Relaxed structures: R3m Sb2TeSe2(0001) on P63/mmc MoTe2(0001)

7 cells of Sb2TeSe2(0001) on 9 of MoTe2(0001), with [1-540] along [11-20]; the film is strained by −2.3% and −2.3% in the plane and +2.8% along its normal. The learned potential PET-MAD placed the film on the substrate, for up to three pairs of terminations. DFT then relaxed up to 6 Å on each side of the interface, with the rest of the substrate held and the rest of the film rigid, and the same atoms of each slab alone.

The interface (36 Mo, 42 Sb, 42 Se and 93 Te atoms), relaxed in r2SCAN+rVV10:
213
Lattice="10.6375 0 0 -5.3187 9.2123 0 0 0 69.12" pbc="T T F"
Te 1.768 1.024 6.568
Te 5.314 1.024 6.568
Te 8.86 1.024 6.568
Te -0.005 4.094 6.568
Te 3.541 4.094 6.568
Te 7.087 4.094 6.568
Te -1.778 7.165 6.568
Te 1.768 7.165 6.568
Te 5.314 7.165 6.568
Mo -0.007 2.048 8.358
Mo 3.539 2.048 8.358
Mo 7.085 2.048 8.358
Mo -1.78 5.119 8.358
Mo 1.766 5.119 8.358
Mo 5.312 5.119 8.358
Mo -3.553 8.19 8.358
Mo -0.007 8.19 8.358
Mo 3.539 8.19 8.358
Te 1.767 1.024 10.151
Te 5.313 1.024 10.151
Te 8.859 1.024 10.151
Te -0.006 4.094 10.151
Te 3.54 4.094 10.151
Te 7.086 4.094 10.151
Te -1.779 7.165 10.151
Te 1.767 7.165 10.151
Te 5.313 7.165 10.151
Te 0 2.047 13.629
Te 3.546 2.047 13.629
Te 7.092 2.047 13.629
Te -1.773 5.118 13.629
Te 1.773 5.118 13.629
Te 5.319 5.118 13.629
Te -3.546 8.189 13.629
Te 0 8.189 13.629
Te 3.546 8.189 13.629
Mo 1.773 1.024 15.425
Mo 5.319 1.024 15.425
Mo 8.865 1.024 15.425
Mo 0 4.094 15.425
Mo 3.546 4.094 15.425
Mo 7.092 4.094 15.425
Mo -1.773 7.165 15.425
Mo 1.773 7.165 15.425
Mo 5.319 7.165 15.425
Te 0 2.047 17.22
Te 3.546 2.047 17.22
Te 7.092 2.047 17.22
Te -1.773 5.118 17.22
Te 1.773 5.118 17.22
Te 5.319 5.118 17.22
Te -3.546 8.189 17.22
Te 0 8.189 17.22
Te 3.546 8.189 17.22
Te 1.773 1.024 20.749
Te 5.319 1.024 20.749
Te 8.865 1.024 20.749
Te 0 4.094 20.749
Te 3.546 4.094 20.749
Te 7.092 4.094 20.749
Te -1.773 7.165 20.749
Te 1.773 7.165 20.749
Te 5.319 7.165 20.749
Mo 0 2.047 22.544
Mo 3.546 2.047 22.544
Mo 7.092 2.047 22.544
Mo -1.773 5.118 22.544
Mo 1.773 5.118 22.544
Mo 5.319 5.118 22.544
Mo -3.546 8.189 22.544
Mo 0 8.189 22.544
Mo 3.546 8.189 22.544
Te 1.773 1.024 24.34
Te 5.319 1.024 24.34
Te 8.865 1.024 24.34
Te 0 4.094 24.34
Te 3.546 4.094 24.34
Te 7.092 4.094 24.34
Te -1.773 7.165 24.34
Te 1.773 7.165 24.34
Te 5.319 7.165 24.34
Te 3.535 2.043 27.809
Te 7.089 2.047 27.812
Te -0.001 2.051 27.813
Te -1.774 5.122 27.812
Te 1.763 5.128 27.804
Te 5.318 5.111 27.803
Te -3.538 8.188 27.81
Te -0.003 8.201 27.81
Te 3.553 8.198 27.805
Mo 1.765 1.019 29.608
Mo 5.312 1.032 29.609
Mo 8.866 1.03 29.607
Mo -0.004 4.099 29.605
Mo 3.533 4.094 29.591
Mo 7.093 4.091 29.604
Mo -1.765 7.167 29.61
Mo 1.776 7.182 29.595
Mo 5.327 7.16 29.594
Te 7.087 2.048 31.404
Te -0.001 2.053 31.405
Te 3.527 2.055 31.396
Te -1.776 5.12 31.404
Te 1.77 5.139 31.377
Te 5.307 5.107 31.374
Te -3.543 8.177 31.4
Te 0.008 8.202 31.402
Te 3.562 8.188 31.38
Te 8.738 3.051 35.044
Te 1.14 0.419 35.051
Te 4.947 1.726 35.055
Te 1.914 4.344 35.078
Te 5.702 5.704 35.083
Te -1.148 6.997 35.051
Te 2.632 8.302 35.073
Sb 9.491 0.857 36.855
Sb 2.658 2.162 36.871
Sb 6.459 3.483 36.863
Sb -0.389 4.799 36.859
Sb 3.412 6.117 36.897
Sb -3.421 7.44 36.872
Sb 0.37 8.747 36.868
Se 7.214 1.289 38.737
Se 0.377 2.604 38.731
Se 4.18 3.921 38.74
Se -2.662 5.24 38.739
Se 1.133 6.55 38.746
Se 4.932 7.874 38.74
Se -1.902 9.186 38.779
Sb 1.139 0.411 40.611
Sb 4.938 1.727 40.611
Sb 8.737 3.043 40.611
Sb 1.898 4.359 40.611
Sb 5.697 5.675 40.611
Sb -1.141 6.991 40.611
Sb 2.658 8.307 40.611
Se 9.495 0.849 42.164
Se 2.656 2.165 42.164
Se 6.455 3.481 42.164
Se -0.383 4.797 42.164
Se 3.416 6.113 42.164
Se -3.422 7.429 42.164
Se 0.377 8.745 42.164
Te 7.217 1.287 45.245
Te 0.379 2.603 45.245
Te 4.178 3.919 45.245
Te -2.661 5.235 45.245
Te 1.138 6.551 45.245
Te 4.937 7.867 45.245
Te -1.901 9.183 45.245
Sb 1.139 0.41 47.058
Sb 4.938 1.726 47.058
Sb 8.737 3.042 47.058
Sb 1.899 4.358 47.058
Sb 5.698 5.675 47.058
Sb -1.14 6.99 47.058
Sb 2.658 8.307 47.058
Se 9.496 0.848 48.957
Se 2.657 2.164 48.957
Se 6.457 3.48 48.957
Se -0.382 4.796 48.957
Se 3.417 6.112 48.957
Se -3.421 7.428 48.957
Se 0.378 8.744 48.957
Sb 7.217 1.288 50.81
Sb 0.379 2.604 50.81
Sb 4.178 3.92 50.81
Sb -2.661 5.236 50.81
Sb 1.139 6.552 50.81
Sb 4.938 7.868 50.81
Sb -1.901 9.184 50.81
Se 1.137 0.41 52.363
Se 4.936 1.726 52.363
Se 8.735 3.042 52.363
Se 1.896 4.358 52.363
Se 5.696 5.674 52.363
Se -1.143 6.99 52.363
Se 2.656 8.306 52.363
Te 9.496 0.848 55.445
Te 2.658 2.164 55.445
Te 6.457 3.481 55.445
Te -0.381 4.797 55.445
Te 3.418 6.113 55.445
Te -3.421 7.429 55.445
Te 0.378 8.745 55.445
Sb 7.217 1.288 57.258
Sb 0.379 2.604 57.258
Sb 4.178 3.92 57.258
Sb -2.66 5.236 57.258
Sb 1.139 6.552 57.258
Sb 4.938 7.868 57.258
Sb -1.9 9.184 57.258
Se 1.139 0.415 59.156
Se 4.938 1.731 59.156
Se 8.737 3.047 59.156
Se 1.899 4.363 59.156
Se 5.698 5.679 59.156
Se -1.141 6.995 59.156
Se 2.658 8.312 59.156
Sb 9.498 0.852 61.027
Sb 2.66 2.168 61.027
Sb 6.459 3.484 61.027
Sb -0.379 4.8 61.027
Sb 3.42 6.116 61.027
Sb -3.419 7.432 61.027
Sb 0.38 8.748 61.027
Se 7.218 1.292 62.571
Se 0.379 2.608 62.571
Se 4.178 3.924 62.571
Se -2.66 5.24 62.571
Se 1.139 6.556 62.571
Se 4.938 7.872 62.571
Se -1.9 9.188 62.571

The strained slab of R3m Sb2TeSe2(0001) alone (42 Sb, 42 Se and 21 Te atoms), relaxed in r2SCAN+rVV10:
105
Lattice="10.6375 0 0 -5.3187 9.2123 0 0 0 40.96" pbc="T T F"
Te 1.133 0.414 6.729
Te 4.932 1.73 6.729
Te 8.731 3.046 6.729
Te 1.893 4.362 6.729
Te 5.692 5.678 6.729
Te -1.146 6.994 6.729
Te 2.653 8.31 6.729
Sb 9.487 0.852 8.533
Sb 2.648 2.168 8.533
Sb 6.448 3.484 8.533
Sb -0.391 4.8 8.533
Sb 3.408 6.116 8.533
Sb -3.43 7.432 8.533
Sb 0.369 8.748 8.533
Se 7.207 1.29 10.41
Se 0.369 2.606 10.41
Se 4.168 3.922 10.41
Se -2.67 5.238 10.41
Se 1.129 6.554 10.41
Se 4.928 7.87 10.41
Se -1.91 9.186 10.41
Sb 1.13 0.41 12.281
Sb 4.929 1.726 12.281
Sb 8.728 3.042 12.281
Sb 1.89 4.358 12.281
Sb 5.689 5.675 12.281
Sb -1.149 6.99 12.281
Sb 2.65 8.307 12.281
Se 9.486 0.848 13.834
Se 2.648 2.164 13.834
Se 6.447 3.48 13.834
Se -0.391 4.796 13.834
Se 3.408 6.112 13.834
Se -3.431 7.428 13.834
Se 0.369 8.745 13.834
Te 7.208 1.287 16.916
Te 0.37 2.603 16.916
Te 4.169 3.919 16.916
Te -2.669 5.235 16.916
Te 1.13 6.551 16.916
Te 4.929 7.867 16.916
Te -1.909 9.183 16.916
Sb 1.131 0.41 18.729
Sb 4.93 1.726 18.729
Sb 8.729 3.042 18.729
Sb 1.89 4.358 18.729
Sb 5.689 5.674 18.729
Sb -1.149 6.99 18.729
Sb 2.65 8.306 18.729
Se 9.487 0.848 20.627
Se 2.649 2.164 20.627
Se 6.448 3.48 20.627
Se -0.39 4.796 20.627
Se 3.409 6.112 20.627
Se -3.43 7.428 20.627
Se 0.369 8.744 20.627
Sb 7.209 1.288 22.481
Sb 0.37 2.604 22.481
Sb 4.169 3.92 22.481
Sb -2.669 5.236 22.481
Sb 1.13 6.552 22.481
Sb 4.929 7.868 22.481
Sb -1.909 9.184 22.481
Se 1.128 0.41 24.034
Se 4.927 1.726 24.034
Se 8.726 3.042 24.034
Se 1.888 4.358 24.034
Se 5.687 5.674 24.034
Se -1.151 6.99 24.034
Se 2.648 8.306 24.034
Te 9.488 0.848 27.115
Te 2.65 2.164 27.115
Te 6.449 3.48 27.115
Te -0.39 4.796 27.115
Te 3.409 6.112 27.115
Te -3.429 7.428 27.115
Te 0.37 8.744 27.115
Sb 7.209 1.287 28.928
Sb 0.371 2.603 28.928
Sb 4.17 3.919 28.928
Sb -2.669 5.235 28.928
Sb 1.13 6.551 28.928
Sb 4.93 7.867 28.928
Sb -1.909 9.183 28.928
Se 1.13 0.415 30.827
Se 4.929 1.731 30.827
Se 8.729 3.047 30.827
Se 1.89 4.363 30.827
Se 5.689 5.679 30.827
Se -1.149 6.995 30.827
Se 2.65 8.311 30.827
Sb 9.49 0.851 32.698
Sb 2.651 2.167 32.698
Sb 6.451 3.483 32.698
Sb -0.388 4.8 32.698
Sb 3.411 6.115 32.698
Sb -3.427 7.432 32.698
Sb 0.372 8.748 32.698
Se 7.209 1.292 34.242
Se 0.371 2.608 34.242
Se 4.17 3.924 34.242
Se -2.668 5.24 34.242
Se 1.131 6.556 34.242
Se 4.93 7.872 34.242
Se -1.908 9.188 34.242
